Relaxed structures: amorphous Si69Ca31 oxynitride with 52% N

A learned potential made each cell by melting and quenching, and DFT then relaxed it at 0 K.

A cell of the glass, with its volume free (Ca13N30O28Si30), relaxed in r2SCAN+rVV10:
101
Lattice="11.0201 0 0 0 11.0201 0 0 0 11.0201" pbc="T T T"
N 6.224 1.651 0.131
N 10.194 8.737 0.243
O 6.412 9.362 0.249
Si 9.625 2.172 0.376
Si 4.542 1.058 0.511
O 4.549 6.141 0.596
O 3.673 2.496 0.788
Si 6.803 3.149 0.814
O 8.423 3.07 1.093
N 10.62 5.929 1.226
Ca 1.101 3.709 1.399
Ca 7.976 10.734 1.443
Si 5.405 9.593 1.464
Ca 8.363 5.445 1.589
O 4.252 8.421 1.645
Ca 2.499 10.066 1.586
N 4.667 0.033 1.821
O 10.398 1.743 1.812
Si 10.278 8.849 1.895
Si 4.834 6.854 1.982
O 6.334 3.994 2.138
O 6.537 7.021 2.096
N 0.692 8.062 2.527
Si 0.525 6.345 2.556
O 8.794 8.372 2.584
N 1.951 5.471 2.652
O 6.413 9.46 2.808
N 10.697 10.284 2.853
Si 10.729 0.941 3.189
Si 7.291 8.108 3.175
O 7.622 0.727 3.428
O 1.266 1.362 3.498
N 4.387 6.5 3.59
Si 6.454 3.786 3.785
Si 0.827 9.2 3.794
Ca 5.417 0.27 3.963
O 8.065 3.359 3.955
Si 2.923 5.641 4
O 10.701 6.065 4.04
N 2.321 9.921 3.984
N 5.454 2.57 4.179
Si 8.194 1.791 4.455
N 9.898 1.563 4.598
O 6.411 5.161 4.632
Si 1.974 0.397 4.689
N 7.019 7.691 4.743
Si 5.647 6.637 4.84
N 3.231 4.184 4.927
N 3.372 1.181 5.104
Si 4.128 2.755 5.141
N 0.182 8.536 5.211
N 2 6.328 5.427
Si 0.315 6.835 5.416
Ca 10.234 4.129 5.464
N 0.78 0.14 5.958
O 7.641 1.676 6.026
Si 10.245 0.893 6.197
O 5.257 10.588 6.153
Si 2.339 4.828 6.269
N 4.989 6.92 6.335
Si 10.969 9.658 6.477
Si 4.135 0.668 6.602
O 1.08 3.919 6.681
O 8.403 4.165 6.704
N 10.433 6.319 6.718
N 4.536 2.375 6.847
Ca 7.843 6.301 6.774
Ca 3.453 8.619 6.817
Ca 7.271 9.881 6.832
N 9.512 10.484 6.756
Si 8.22 2.683 7.245
O 9.836 2.125 7.261
N 3.396 4.885 7.632
N 3.182 10.874 7.726
Si 4.713 6.111 7.781
O 0.318 8.774 7.838
Si 3.834 3.271 8.061
Si 10.394 7.317 8.097
O 8.843 7.944 8.183
N 6.211 5.52 8.387
N 7.367 2.69 8.735
O 4.051 7.273 8.763
O 7.185 10.944 8.83
Ca 0.484 4.18 8.904
N 2.624 2.375 9.045
Si 3.003 0.707 9.099
Si 6.343 4.077 9.223
Ca 9.396 9.951 9.295
N 4.761 3.498 9.484
N 0.013 6.588 9.498
Si 7.379 1.226 9.751
Ca 6.427 7.144 10.296
Si 3.362 3.292 10.408
Ca 2.634 6.607 10.401
N 3.448 0.136 10.571
N 8.862 0.917 10.598
O 2.266 4.441 10.643
O 10.717 3.073 10.678
O 6.814 4.398 10.774
O 8.516 6.633 10.809
Si 10.118 6.971 10.905

A cell of the glass, with its volume free (Ca14N30O27Si29), relaxed in r2SCAN+rVV10:
100
Lattice="11.0218 0 0 0 11.0218 0 0 0 11.0218" pbc="T T T"
O 1.979 10.22 0.04
N 8.302 1.396 0.419
N 6.518 7.527 0.41
N 1.77 7.58 0.449
Ca 2.728 5.169 0.709
Si 6.48 5.894 0.772
O 4.143 9.116 0.831
Ca 4.353 0.456 0.852
O 7.061 9.952 0.881
Si 0.585 2.743 1.116
N 0.371 0.999 1.15
N 8.182 5.692 1.31
Si 9.706 1.383 1.442
Si 7.485 0.387 1.501
Si 9.468 6.742 1.534
Si 1.24 10.65 1.473
N 10.049 3.04 1.641
Ca 7.816 3.491 1.6
N 4.952 5.648 1.62
Si 7.135 8.465 1.643
O 1.694 3.502 2.05
N 8.83 8.316 1.999
N 0.254 9.365 1.98
O 6.184 1.082 2.148
Si 1.001 7.753 2.057
N 9.027 0.038 2.33
N 10.911 6.535 2.383
O 2.504 10.923 2.49
Ca 4.382 7.818 2.744
Si 4.917 4.66 2.945
Si 9.733 9.568 2.872
N 3.991 3.317 3.129
O 2.202 7.609 3.135
O 6.414 8.514 3.091
O 6.517 4.176 3.444
Si 2.384 3.302 3.549
Si 2.348 0.197 4.143
O 1.987 1.815 4.12
Ca 5.345 1.576 4.202
O 4.831 5.675 4.343
N 9.714 9.405 4.519
Ca 1.025 6.372 4.618
O 1.713 4.259 4.656
Ca 7.861 8.066 4.75
O 0.986 10.622 4.762
Si 6.214 4.917 4.894
N 3.788 10.849 4.881
N 7.013 0.764 5.419
Si 10.483 10.618 5.437
O 7.12 5.998 5.583
N 9.967 1.234 5.675
O 5.713 3.607 5.795
Ca 1 2.451 6.124
Si 8.375 1.413 6.195
O 0.98 7.652 6.53
Si 3.538 10.803 6.558
N 6.916 9.045 6.699
Si 6.664 10.758 6.751
O 8.004 2.993 6.873
O 2.358 0.824 7.007
Ca 5.426 6.927 7.024
O 2.943 9.306 7.062
N 10.519 9.979 7.086
Si 6.451 3.384 7.236
O 9.342 7.487 7.256
N 5.033 0.102 7.442
Si 10.786 8.315 7.391
N 8.044 0.486 7.669
N 3.14 6.525 7.683
Si 2.331 8.019 7.877
Si 7.943 8.308 7.862
O 6.112 4.846 7.984
N 1.682 3.712 8.171
Si 9.351 10.587 8.253
N 5.811 2.571 8.611
Si 2.553 5.254 8.554
O 6.983 7.226 8.584
Ca 1.403 10.947 8.833
Si 4.942 1.065 8.899
N 0.759 8.288 8.868
N 8.609 9.285 9.048
O 9.88 4.066 9.225
O 10.226 0.441 9.323
Ca 8.491 2.167 9.333
Si 0.437 4.125 9.392
Si 5.474 4.136 9.414
O 3.307 8.567 9.393
Si 2.635 2.897 9.489
N 3.391 1.437 9.58
N 3.729 4.345 9.576
N 1.174 5.677 9.635
Ca 8.397 5.847 9.688
Ca 5.935 9.069 9.909
O 5.655 0.258 10.099
Si 0.627 7.185 10.192
N 1.234 3.127 10.573
N 6.519 4.588 10.63
O 10.123 7.125 10.846
Si 2.878 8.802 10.934
Ca 9.504 9.751 10.998

A cell of the glass, with its volume free (Ca13N30O28Si30), relaxed in r2SCAN+rVV10:
101
Lattice="10.8889 0 0 0 10.8889 0 0 0 10.8889" pbc="T T T"
O 3.573 2.803 0.146
Si 6.945 4.995 0.096
N 4.24 7.683 0.301
N 10.782 9.101 0.34
O 9.483 0.43 0.602
Si 5.856 10.754 0.599
N 10.473 3.765 0.724
Si 9.894 5.456 0.668
N 6.663 9.219 0.836
Ca 2.475 5.883 0.933
Si 5.762 7.766 1.183
Ca 3.226 1.189 1.703
O 6.466 4.571 1.672
Ca 7.339 2.441 1.83
Ca 9.014 9.315 1.881
N 5.604 0.675 2.067
N 9.558 6.249 2.084
O 2.756 9.749 2.165
O 1.23 7.491 2.312
Si 0.01 3.289 2.375
N 0.998 1.939 2.634
N 5.835 7.07 2.739
Si 5.463 5.436 2.764
N 0.971 4.759 2.943
N 3.748 5.362 2.923
Si 0.101 6.399 2.967
Si 1.671 8.962 2.997
N 9.361 3.097 3.247
O 8.177 0.576 3.291
O 0.38 10.047 3.273
Si 6.479 0.239 3.351
Si 0.821 0.756 3.768
Si 2.52 4.684 3.872
Si 9.084 1.727 4.149
O 6.068 4.516 4.071
O 6.46 9.669 4.076
O 6.088 1.477 4.332
Ca 8.619 5.269 4.41
Ca 4.002 7.455 4.439
N 10.513 6.969 4.475
O 2.081 8.577 4.495
N 2.147 0.724 4.841
O 10.37 0.934 4.787
N 3.458 3.432 4.781
O 2.04 5.645 5.188
Si 5.033 4.03 5.259
O 4.23 9.823 5.431
Ca 0.121 9.089 5.544
O 8.295 2.087 5.589
Si 5.851 9.596 5.592
Si 2.615 2.19 5.697
Si 0.473 6.128 5.671
Si 6.721 1.622 5.803
O 10.365 4.874 6.063
O 4.884 5.463 6.131
Si 2.93 10.631 6.074
N 5.776 7.996 6.199
N 5.807 2.958 6.344
N 6.627 0.006 6.44
O 1.494 2.955 6.534
O 7.614 5.835 6.564
N 3.628 1.208 6.758
Si 6.143 6.379 6.82
Ca 10.307 2.722 7.003
N 0.725 7.093 7.03
N 1.859 9.807 7.083
Si 4.758 2.267 7.516
Ca 2.601 5.04 7.648
O 3.331 7.626 7.582
Si 1.788 8.236 7.683
Si 4.867 8.212 7.735
Ca 9.532 5.869 7.983
Si 6.367 10.778 8.15
N 3.815 3.258 8.417
N 5.629 6.827 8.42
N 5.901 1.485 8.513
N 5.259 9.601 8.482
O 10.566 3.976 8.833
O 7.845 10.486 8.867
O 9.524 7.768 9.153
O 10.202 0.271 9.265
O 1.405 8.178 9.299
Ca 2.937 1.206 9.352
N 8.545 2.354 9.459
Ca 7.393 8.311 9.568
Si 6.8 2.275 9.722
Si 8.663 0.657 9.969
Si 4.269 3.787 9.96
N 3.721 5.369 9.966
Si 4.868 6.58 10.041
Si 9.622 3.55 10.07
N 6.082 3.763 10.118
Si 10.833 7.895 10.086
N 8.592 4.951 10.488
O 0.166 6.34 10.703
Si 10.882 10.71 10.715
O 1.474 0.429 10.82
N 7.052 0.982 10.824
O 4.369 10.884 10.795
N 6.419 6.562 10.877
Ca 2.765 9.32 10.887

A cell of the glass, with its volume free (Ca14N30O27Si29), relaxed in r2SCAN+rVV10:
100
Lattice="10.9926 0 0 0 10.9926 0 0 0 10.9926" pbc="T T T"
Ca 10.661 5.638 0.086
N 4.743 6.206 0.271
O 4.622 9.046 0.284
O 0.544 7.832 0.532
Si 5.314 1.68 0.728
Ca 0.474 1.918 0.832
N 6.88 1.064 1.022
N 4.859 3.34 1.021
O 6.781 8.012 1.011
Si 5.196 7.626 1.096
O 2.289 9.64 1.297
Ca 7.512 5.985 1.551
N 3.933 1.19 1.879
N 9.118 2.669 1.887
O 9.512 5.466 1.943
Si 1.093 8.483 1.903
N 0.61 3.959 1.985
O 9.282 0.085 2.079
Si 8.134 1.337 2.139
Si 9.93 4.005 2.438
Si 2.843 10.947 2.417
Si 4.189 2.885 2.491
O 10.856 9.221 2.614
N 1.232 0.6 2.695
N 4.804 7.539 2.735
N 1.891 7.564 3.025
Si 10.603 10.773 3.001
Si 1.619 4.068 3.324
N 3.265 3.927 3.381
O 5.503 2.778 3.467
Si 3.495 8.16 3.51
N 3.434 9.895 3.648
O 7.482 1.048 3.669
O 7.133 5.193 3.705
Ca 5 5.599 4.131
O 9.638 4.166 4.216
Si 1.055 1.14 4.399
Si 6.124 1.642 4.431
N 0.997 2.841 4.509
N 1.121 5.309 4.542
N 10.554 0.294 4.602
Si 1.588 6.929 4.625
Si 8.344 5.367 4.721
N 8.997 6.893 4.748
Ca 7.462 8.781 4.871
N 3.243 7.304 5.063
N 4.949 0.802 5.218
Si 0.109 4.101 5.208
Si 3.676 10.667 5.227
N 2.234 0.58 5.432
O 6.905 2.642 5.469
Ca 8.979 1.651 5.563
O 0.53 7.761 5.607
Ca 3.325 2.594 5.814
N 5.922 7.436 5.966
Si 9.881 7.5 6.013
O 7.586 10.924 6.157
N 8.067 4.703 6.337
Si 4.288 7.965 6.313
O 5.438 4.779 6.512
N 3.944 9.577 6.515
Ca 0.686 10.025 6.478
N 9.282 8.934 6.605
Si 6.717 3.687 6.7
N 10.644 3.856 6.753
Si 5.811 6.297 7.207
O 9.874 6.444 7.316
Si 8.469 10.245 7.341
Si 9.425 4.847 7.394
Ca 5.632 0.124 7.513
O 9.792 0.327 7.631
O 4.28 6.888 7.691
N 6.41 2.755 8.042
N 3.606 1.997 8.071
O 1.117 0.664 8.371
O 6.89 6.14 8.446
Ca 10.985 2.786 8.678
Si 4.916 2.722 8.848
Ca 8.816 7.99 8.816
N 7.594 10.005 8.751
N 9.091 4.305 8.967
Si 10.701 10.977 9.041
Si 2.492 1.327 9.194
N 10.919 9.33 9.252
O 0.864 6.595 9.363
O 4.498 4.193 9.522
Ca 3.17 6.134 9.496
Si 7.839 5.297 9.646
Si 0.879 8.12 9.879
O 2.512 8.404 9.938
Ca 7.839 2.279 10.029
O 1.712 2.535 10.022
O 10.127 1.07 10.101
O 5.383 1.639 10.068
N 3.088 0.125 10.163
O 8.655 6.491 10.405
N 6.941 4.424 10.731
Si 3.202 9.646 10.745
Ca 6.898 9.918 10.93
Si 5.289 4.637 10.973

A cell of the glass, with its volume free (Ca13N30O28Si30), relaxed in r2SCAN+rVV10:
101
Lattice="10.8232 0 0 0 10.8232 0 0 0 10.8232" pbc="T T T"
O 7.097 2.136 0.031
N 0.467 3.413 0.238
Si 0.917 1.606 0.29
O 7.181 10.392 0.37
N 1.505 7.18 0.557
N 2.541 2.028 0.674
Si 7.332 8.736 0.825
N 8.858 8.064 0.867
Ca 9.042 1.853 1.09
O 0.106 0.62 1.243
O 4.206 8.435 1.154
O 9.879 5.6 1.408
Si 0.053 4.309 1.652
O 6.471 4.642 1.917
O 4.805 2.589 1.976
Si 3.467 1.6 2.106
Si 9.402 7.129 2.146
N 4.179 0.119 2.175
Si 1.474 7.699 2.181
N 2.003 9.306 2.282
N 6.612 8.793 2.389
Si 3.677 9.402 2.448
O 10.042 3.275 2.533
O 1.386 4.63 2.566
Ca 6.342 0.288 2.683
Si 5.289 3.925 2.721
O 4.015 4.853 2.938
O 8.131 1.647 3.032
N 10.779 7.658 2.969
O 2.541 6.902 3.16
Ca 8.195 4.294 3.314
Ca 0.166 10.094 3.279
N 8.298 6.71 3.437
O 2.628 1.907 3.48
Si 2.58 5.339 3.46
Si 7.036 7.779 3.593
O 6.035 3.518 4.126
O 4.128 9.089 4.12
Ca 0.903 2.998 4.343
Si 8.651 1.193 4.485
O 10.304 1.166 4.703
O 8.274 10.467 4.685
O 5.819 0.996 4.896
O 9.979 4.402 4.969
Ca 10.098 6.687 4.989
N 2.337 4.978 5.11
Ca 3.473 0.55 5.249
N 6.302 7.754 5.152
Si 6.314 2.452 5.318
O 5.164 5.435 5.509
O 1.198 10.246 5.546
N 8.052 2.476 5.553
Si 4.719 8.554 5.576
Si 3.609 5.628 5.978
Si 8.948 3.913 6.116
Si 0.2 0.58 6.151
Si 6.417 6.278 6.167
N 7.772 5.275 6.401
N 3.639 7.379 6.378
Ca 7.149 10.304 6.57
N 0.984 1.951 6.725
O 5.544 2.833 6.705
O 10.48 7.907 6.774
N 4.892 9.736 6.761
Ca 1.805 8.764 7.234
N 9.87 10.676 7.27
Ca 0.973 4.527 7.401
N 9.63 4.053 7.65
N 3.257 0.791 7.682
N 3.677 5.251 7.662
N 5.985 6.891 7.765
Si 9.755 8.937 7.761
Si 4.289 6.866 7.977
Si 1.906 1.644 8.141
Si 8.239 4.85 8.118
O 8.138 8.551 8.065
Si 6.018 2.532 8.228
Si 4.511 10.638 8.217
N 6.218 0.841 8.577
O 7.238 3.567 8.55
N 2.248 3.156 8.907
Si 3.606 4.158 8.909
O 1.303 6.258 8.909
Si 7.177 7.384 8.931
Si 10.257 0.073 9.009
O 4.927 3.266 9.221
N 10.646 9.214 9.2
N 8.114 6.019 9.304
N 0.83 0.979 9.475
N 3.737 7.326 9.503
O 8.883 0.692 9.684
N 4.162 9.924 9.678
Si 7.228 0.752 10.034
Ca 10.252 6.95 10.123
Si 2.365 6.435 10.159
N 6.376 8.048 10.314
Si 4.688 8.519 10.404
N 3.165 4.876 10.478
Si 2.159 3.5 10.643
Ca 6.505 4.398 10.609
Ca 1.899 9.637 10.744
